Relaxed structures: F-43m CdTe(110) on P42/mnm Bi2MgO6(100)

3 cells of CdTe(110) on 2 of Bi2MgO6(100), with [1-10] along [010]; the film is strained by +4.6% and −0.3% in the plane and −1.4% along its normal. The learned potential PET-MAD placed the film on the substrate, for up to three pairs of terminations. DFT then relaxed up to 6 Å on each side of the interface, with the rest of the substrate held and the rest of the film rigid, and the same atoms of each slab alone.

The interface (40 Bi, 30 Cd, 20 Mg, 120 O and 30 Te atoms), relaxed in r2SCAN+rVV10:
240
Lattice="4.826 0 0 0 19.5272 0 0 0 60.48" pbc="T T F"
O 0.417 8.367 6.783
O 0.417 18.13 6.783
O 4.295 9.166 7.144
O 4.295 18.929 7.144
O 2.982 6.194 7.345
O 2.982 15.957 7.345
Bi 2.434 7.954 8.206
Bi 2.434 17.717 8.206
Bi 2.457 1.627 8.328
Bi 2.457 11.391 8.328
Mg 2.328 4.993 8.737
Mg 2.328 14.757 8.737
O 1.436 3.274 9.12
O 1.436 13.038 9.12
O 1.54 -0.002 9.2
O 1.54 9.762 9.2
O 1.403 6.548 9.386
O 1.403 16.312 9.386
O 3.96 1.64 9.769
O 3.925 4.832 9.834
O 3.859 8.112 9.798
O 3.96 11.404 9.769
O 3.925 14.595 9.834
O 3.859 17.876 9.798
Mg 0.007 9.736 10.723
Mg 0.007 19.5 10.723
Bi 0.037 3.242 10.82
Bi 4.788 6.547 10.838
Bi 0.037 13.006 10.82
Bi 4.788 16.311 10.838
O 0.978 1.598 11.643
O 0.978 11.362 11.643
O 0.997 4.881 11.693
O 0.997 14.644 11.693
O 0.891 8.175 11.753
O 0.891 17.939 11.753
O 3.352 0.003 12.223
O 3.339 3.256 12.247
O 3.352 9.767 12.223
O 3.339 13.02 12.247
O 3.304 6.475 12.271
O 3.304 16.239 12.271
Bi 2.413 1.628 13.216
Mg 2.413 4.882 13.216
Bi 2.413 8.135 13.216
Bi 2.413 11.392 13.216
Mg 2.413 14.645 13.216
Bi 2.413 17.899 13.216
O 1.486 3.273 14.142
O 1.486 6.491 14.142
O 1.486 13.036 14.142
O 1.486 16.255 14.142
O 1.458 0 14.17
O 1.458 9.764 14.17
O 3.899 1.609 14.702
O 3.871 4.882 14.674
O 3.899 8.155 14.702
O 3.899 11.373 14.702
O 3.871 14.645 14.674
O 3.899 17.918 14.702
Mg 0 0 15.629
Bi 0 3.253 15.629
Bi 0 6.51 15.629
Mg 0 9.764 15.629
Bi 0 13.017 15.629
Bi 0 16.274 15.629
O 0.927 1.609 16.555
O 0.955 4.882 16.583
O 0.927 8.155 16.555
O 0.927 11.373 16.555
O 0.955 14.645 16.583
O 0.927 17.918 16.555
O 3.368 0 17.087
O 3.34 3.273 17.115
O 3.34 6.491 17.115
O 3.368 9.764 17.087
O 3.34 13.036 17.115
O 3.34 16.255 17.115
Bi 2.413 1.628 18.042
Mg 2.413 4.882 18.042
Bi 2.413 8.135 18.042
Bi 2.413 11.392 18.042
Mg 2.413 14.645 18.042
Bi 2.413 17.899 18.042
O 1.458 0 18.996
O 1.486 3.273 18.968
O 1.486 6.491 18.968
O 1.458 9.764 18.996
O 1.486 13.036 18.968
O 1.486 16.255 18.968
O 3.899 1.609 19.528
O 3.871 4.882 19.5
O 3.899 8.155 19.528
O 3.899 11.373 19.528
O 3.871 14.645 19.5
O 3.899 17.918 19.528
Mg 0 0 20.455
Bi 0 3.253 20.455
Bi 0 6.51 20.455
Mg 0 9.764 20.455
Bi 0 13.017 20.455
Bi 0 16.274 20.455
O 0.927 1.609 21.381
O 0.955 4.882 21.409
O 0.927 8.155 21.381
O 0.927 11.373 21.381
O 0.955 14.645 21.409
O 0.927 17.918 21.381
O 3.368 0 21.913
O 3.34 3.273 21.941
O 3.34 6.491 21.941
O 3.368 9.764 21.913
O 3.34 13.036 21.941
O 3.34 16.255 21.941
Bi 2.413 1.628 22.868
Mg 2.413 4.882 22.868
Bi 2.413 8.135 22.868
Bi 2.413 11.392 22.868
Mg 2.413 14.645 22.868
Bi 2.413 17.899 22.868
O 1.458 0 23.822
O 1.486 3.273 23.794
O 1.486 6.491 23.794
O 1.458 9.764 23.822
O 1.486 13.036 23.794
O 1.486 16.255 23.794
O 3.871 4.882 24.326
O 3.871 14.645 24.326
O 3.899 1.609 24.354
O 3.899 8.155 24.354
O 3.899 11.373 24.354
O 3.899 17.918 24.354
Mg 0 0 25.281
Bi 0 3.253 25.281
Bi 0 6.51 25.281
Mg 0 9.764 25.281
Bi 0 13.017 25.281
Bi 0 16.274 25.281
O 0.937 1.611 26.189
O 0.955 4.883 26.242
O 0.927 8.162 26.192
O 0.929 11.35 26.207
O 0.972 14.646 26.229
O 0.956 17.915 26.205
O 3.352 3.294 26.785
O 3.378 6.496 26.828
O 3.395 9.724 26.83
O 3.38 13.035 26.784
O 3.395 16.241 26.803
O 3.458 0.035 26.85
Bi 2.39 1.674 27.674
Bi 2.363 8.106 27.678
Bi 2.391 11.408 27.671
Bi 2.438 17.877 27.679
Mg 2.409 4.863 27.77
Mg 2.48 14.649 27.762
O 1.378 6.496 28.576
O 1.463 13.052 28.562
O 1.491 16.26 28.631
O 1.453 19.518 28.594
O 1.375 3.203 28.658
O 1.405 9.721 28.696
O 3.716 11.397 29.221
O 3.679 1.689 29.317
O 3.745 17.904 29.293
O 3.728 4.9 29.363
O 3.688 8.085 29.364
O 3.932 14.659 29.42
Mg 4.658 0.045 29.626
Mg 4.578 9.77 29.78
Bi 4.761 6.457 30.105
Bi 0.136 12.997 30.19
Bi 0.17 16.294 30.27
Bi 0.103 3.026 30.376
O 0.53 1.025 31.161
O 1.191 14.6 31.323
O 4.692 9.809 31.747
O 2.639 2.945 32.039
Cd 2.194 0.573 32.306
O 3.285 12.294 32.411
O 3.724 5.633 32.559
Te 4.624 11.125 33.077
Cd 1.882 13.758 33.104
Te 4.034 18.267 33.14
Te 2.745 4.201 33.424
Cd 0.714 6.184 33.514
Cd 3.316 16.537 35.139
Te 1.302 1.408 35.26
Cd 3.523 9.753 35.304
Te 1.167 8.132 35.379
Te 1.038 14.808 35.475
Cd 3.751 2.699 35.854
Te 3.631 4.872 37.647
Cd 1.218 6.429 37.648
Te 3.631 11.381 37.647
Cd 1.218 12.938 37.648
Te 3.631 17.89 37.647
Cd 1.218 19.447 37.648
Te 1.218 1.617 39.924
Cd 3.631 3.174 39.924
Te 1.218 8.126 39.924
Cd 3.631 9.684 39.924
Te 1.218 14.635 39.924
Cd 3.631 16.193 39.924
Te 3.631 4.872 42.2
Cd 1.218 6.429 42.201
Te 3.631 11.381 42.2
Cd 1.218 12.938 42.201
Te 3.631 17.89 42.2
Cd 1.218 19.447 42.201
Te 1.218 1.617 44.477
Cd 3.631 3.174 44.477
Te 1.218 8.126 44.477
Cd 3.631 9.684 44.477
Te 1.218 14.635 44.477
Cd 3.631 16.193 44.477
Te 3.631 4.872 46.753
Cd 1.218 6.429 46.754
Te 3.631 11.381 46.753
Cd 1.218 12.938 46.754
Te 3.631 17.89 46.753
Cd 1.218 19.447 46.754
Te 1.218 1.617 49.029
Cd 3.631 3.174 49.03
Te 1.218 8.126 49.029
Cd 3.631 9.684 49.03
Te 1.218 14.635 49.029
Cd 3.631 16.193 49.03
Te 3.632 4.902 51.277
Te 3.632 11.411 51.277
Te 3.632 17.92 51.277
Cd 1.221 6.459 51.359
Cd 1.221 12.968 51.359
Cd 1.221 19.477 51.359
Cd 3.637 2.692 52.984
Cd 3.637 9.202 52.984
Cd 3.637 15.711 52.984
Te 1.224 1.461 53.729
Te 1.224 7.97 53.729
Te 1.224 14.479 53.729

The strained slab of F-43m CdTe(110) alone (30 Cd and 30 Te atoms), relaxed in r2SCAN+rVV10:
60
Lattice="4.826 0 0 0 19.5272 0 0 0 34.56" pbc="T T F"
Te 3.653 4.707 6.887
Te 3.651 11.216 6.884
Te 3.652 17.724 6.887
Cd 1.241 5.936 7.635
Cd 1.24 12.445 7.632
Cd 1.24 18.953 7.634
Te 1.238 1.64 9.34
Cd 3.652 3.201 9.261
Te 1.238 8.15 9.341
Cd 3.652 9.71 9.261
Te 1.238 14.658 9.339
Cd 3.652 16.219 9.261
Te 3.649 4.865 11.594
Cd 1.236 6.423 11.594
Te 3.649 11.374 11.594
Cd 1.236 12.932 11.594
Te 3.649 17.883 11.594
Cd 1.236 19.441 11.594
Te 1.236 1.61 13.87
Cd 3.649 3.168 13.871
Te 1.236 8.12 13.87
Cd 3.649 9.677 13.871
Te 1.236 14.629 13.87
Cd 3.649 16.186 13.871
Te 3.649 4.865 16.146
Cd 1.236 6.423 16.147
Te 3.649 11.374 16.146
Cd 1.236 12.932 16.147
Te 3.649 17.883 16.146
Cd 1.236 19.441 16.147
Te 1.236 1.61 18.423
Cd 3.649 3.168 18.424
Te 1.236 8.12 18.423
Cd 3.649 9.677 18.424
Te 1.236 14.629 18.423
Cd 3.649 16.186 18.424
Te 3.649 4.865 20.699
Cd 1.236 6.423 20.7
Te 3.649 11.374 20.699
Cd 1.236 12.932 20.7
Te 3.649 17.883 20.699
Cd 1.236 19.441 20.7
Te 1.236 1.61 22.976
Cd 3.649 3.168 22.977
Te 1.236 8.12 22.976
Cd 3.649 9.677 22.977
Te 1.236 14.629 22.976
Cd 3.649 16.186 22.977
Te 3.65 4.896 25.223
Te 3.65 11.405 25.223
Te 3.65 17.914 25.223
Cd 1.239 6.452 25.305
Cd 1.239 12.961 25.305
Cd 1.239 19.471 25.305
Cd 3.654 2.686 26.931
Cd 3.654 9.195 26.931
Cd 3.654 15.704 26.931
Te 1.242 1.454 27.676
Te 1.242 7.963 27.676
Te 1.242 14.473 27.676

The interface (40 Bi, 30 Cd, 20 Mg, 120 O and 30 Te atoms), relaxed in r2SCAN+rVV10:
240
Lattice="4.826 0 0 0 19.5272 0 0 0 60.48" pbc="T T F"
O 3.228 0.003 7.066
O 3.101 3.218 7.094
O 3.107 6.549 7.095
O 3.228 9.766 7.066
O 3.101 12.982 7.094
O 3.107 16.313 7.095
Bi 2.489 1.655 8.145
Mg 2.482 4.885 8.129
Bi 2.491 8.113 8.145
Bi 2.489 11.419 8.145
Mg 2.482 14.648 8.129
Bi 2.491 17.876 8.145
O 1.325 0 8.919
O 1.325 9.763 8.919
O 1.348 3.26 8.998
O 1.346 6.506 8.995
O 1.348 13.024 8.998
O 1.346 16.27 8.995
O 3.821 4.882 9.643
O 3.821 14.645 9.643
O 3.851 1.59 9.686
O 3.849 8.175 9.688
O 3.851 11.354 9.686
O 3.849 17.939 9.688
Mg 0.003 0 10.579
Bi 4.823 3.255 10.58
Bi 4.823 6.511 10.578
Mg 0.003 9.764 10.579
Bi 4.823 13.018 10.58
Bi 4.823 16.275 10.578
O 0.953 1.609 11.47
O 0.958 4.883 11.516
O 0.952 8.155 11.472
O 0.953 11.372 11.47
O 0.958 14.647 11.516
O 0.952 17.919 11.472
O 3.371 0 12.048
O 3.371 9.764 12.048
O 3.345 3.265 12.058
O 3.345 6.498 12.059
O 3.345 13.028 12.058
O 3.345 16.261 12.059
Bi 2.413 1.628 12.99
Mg 2.413 4.882 12.99
Bi 2.413 8.135 12.99
Bi 2.413 11.392 12.99
Mg 2.413 14.645 12.99
Bi 2.413 17.899 12.99
O 1.458 0 13.945
O 1.486 3.273 13.917
O 1.486 6.491 13.917
O 1.458 9.764 13.945
O 1.486 13.036 13.917
O 1.486 16.255 13.917
O 3.871 4.882 14.448
O 3.871 14.645 14.448
O 3.899 1.609 14.476
O 3.899 8.155 14.476
O 3.899 11.373 14.476
O 3.899 17.918 14.476
Mg 0 0 15.403
Bi 0 3.253 15.403
Bi 0 6.51 15.403
Mg 0 9.764 15.403
Bi 0 13.017 15.403
Bi 0 16.274 15.403
O 0.927 1.609 16.33
O 0.927 8.155 16.33
O 0.927 11.373 16.33
O 0.927 17.918 16.33
O 0.955 4.882 16.358
O 0.955 14.645 16.358
O 3.368 0 16.861
O 3.34 3.273 16.889
O 3.34 6.491 16.889
O 3.368 9.764 16.861
O 3.34 13.036 16.889
O 3.34 16.255 16.889
Bi 2.413 1.628 17.816
Mg 2.413 4.882 17.816
Bi 2.413 8.135 17.816
Bi 2.413 11.392 17.816
Mg 2.413 14.645 17.816
Bi 2.413 17.899 17.816
O 1.486 3.273 18.743
O 1.486 6.491 18.743
O 1.486 13.036 18.743
O 1.486 16.255 18.743
O 1.458 0 18.77
O 1.458 9.764 18.77
O 3.899 1.609 19.302
O 3.871 4.882 19.274
O 3.899 8.155 19.302
O 3.899 11.373 19.302
O 3.871 14.645 19.274
O 3.899 17.918 19.302
Mg 0 0 20.229
Bi 0 3.253 20.229
Bi 0 6.51 20.229
Mg 0 9.764 20.229
Bi 0 13.017 20.229
Bi 0 16.274 20.229
O 0.927 1.609 21.155
O 0.955 4.882 21.183
O 0.927 8.155 21.155
O 0.927 11.373 21.155
O 0.955 14.645 21.183
O 0.927 17.918 21.155
O 3.368 0 21.687
O 3.34 3.273 21.715
O 3.34 6.491 21.715
O 3.368 9.764 21.687
O 3.34 13.036 21.715
O 3.34 16.255 21.715
Bi 2.413 1.628 22.642
Mg 2.413 4.882 22.642
Bi 2.413 8.135 22.642
Bi 2.413 11.392 22.642
Mg 2.413 14.645 22.642
Bi 2.413 17.899 22.642
O 1.458 0 23.596
O 1.486 3.273 23.569
O 1.486 6.491 23.569
O 1.458 9.764 23.596
O 1.486 13.036 23.569
O 1.486 16.255 23.569
O 3.899 1.609 24.128
O 3.871 4.882 24.1
O 3.899 8.155 24.128
O 3.899 11.373 24.128
O 3.871 14.645 24.1
O 3.899 17.918 24.128
Mg 0 0 25.055
Bi 0 3.253 25.055
Bi 0 6.51 25.055
Mg 0 9.764 25.055
Bi 0 13.017 25.055
Bi 0 16.274 25.055
O 0.913 1.612 26.018
O 0.928 4.886 26.049
O 0.909 8.162 26.023
O 0.926 11.365 25.992
O 0.943 14.652 26.035
O 0.91 17.921 26.016
O 3.387 0.034 26.565
O 3.357 3.272 26.603
O 3.34 6.515 26.588
O 3.422 9.766 26.62
O 3.369 13.032 26.566
O 3.37 16.26 26.58
Bi 2.406 11.42 27.446
Bi 2.429 17.911 27.432
Bi 2.382 1.653 27.488
Mg 2.383 4.891 27.504
Bi 2.391 8.136 27.476
Mg 2.418 14.641 27.485
O 1.451 9.803 28.45
O 1.447 13.009 28.389
O 1.438 3.241 28.495
O 1.422 6.544 28.475
O 1.528 16.308 28.463
O 1.472 19.508 28.464
O 3.734 4.966 29.022
O 3.818 14.573 28.99
O 3.813 17.941 29.025
O 3.776 1.591 29.093
O 3.791 8.153 29.113
O 3.767 11.386 29.105
Mg 4.745 9.754 29.685
Mg 4.801 19.48 29.771
Bi 4.777 6.539 29.943
Bi 4.791 13.02 29.914
Bi 0.017 16.343 29.893
Bi 4.713 3.239 29.953
O 0.687 1.322 31.011
O 1.279 8.576 31.029
O 0.53 18.167 31.344
O 4.444 10.511 31.626
O 3.077 13.57 31.816
O 2.913 2.601 32.023
Te 2.139 0.839 32.077
Te 2.202 15.19 32.479
Te 0.937 9.521 32.607
Cd 2.849 11.605 32.683
Cd 3.974 17.544 32.791
Cd 4.348 3.12 33.568
Cd 1.089 1.157 34.806
Te 3.589 5.77 34.807
Cd 1.761 14.063 35.041
Te 4.143 12.412 35.091
Te 3.616 18.968 35.148
Cd 1.142 7.163 35.315
Te 1.405 2.642 37.294
Cd 3.817 4.2 37.294
Te 1.405 9.151 37.294
Cd 3.817 10.709 37.294
Te 1.405 15.66 37.294
Cd 3.817 17.218 37.294
Cd 1.404 0.945 39.571
Te 3.817 5.897 39.57
Cd 1.404 7.454 39.571
Te 3.817 12.406 39.57
Cd 1.404 13.963 39.571
Te 3.817 18.915 39.57
Te 1.405 2.642 41.847
Cd 3.817 4.2 41.847
Te 1.405 9.151 41.847
Cd 3.817 10.709 41.847
Te 1.405 15.66 41.847
Cd 3.817 17.218 41.847
Cd 1.404 0.945 44.124
Te 3.817 5.897 44.123
Cd 1.404 7.454 44.124
Te 3.817 12.406 44.123
Cd 1.404 13.963 44.124
Te 3.817 18.915 44.123
Te 1.405 2.642 46.4
Cd 3.817 4.2 46.4
Te 1.405 9.151 46.4
Cd 3.817 10.709 46.4
Te 1.405 15.66 46.4
Cd 3.817 17.218 46.4
Cd 1.404 0.945 48.677
Te 3.817 5.897 48.676
Cd 1.404 7.454 48.677
Te 3.817 12.406 48.676
Cd 1.404 13.963 48.677
Te 3.817 18.915 48.676
Te 1.405 2.673 50.923
Te 1.405 9.182 50.923
Te 1.405 15.691 50.923
Cd 3.82 4.23 51.006
Cd 3.82 10.739 51.006
Cd 3.82 17.248 51.006
Cd 1.41 0.463 52.631
Cd 1.41 6.972 52.631
Cd 1.41 13.482 52.631
Te 3.823 5.741 53.376
Te 3.823 12.25 53.376
Te 3.823 18.759 53.376
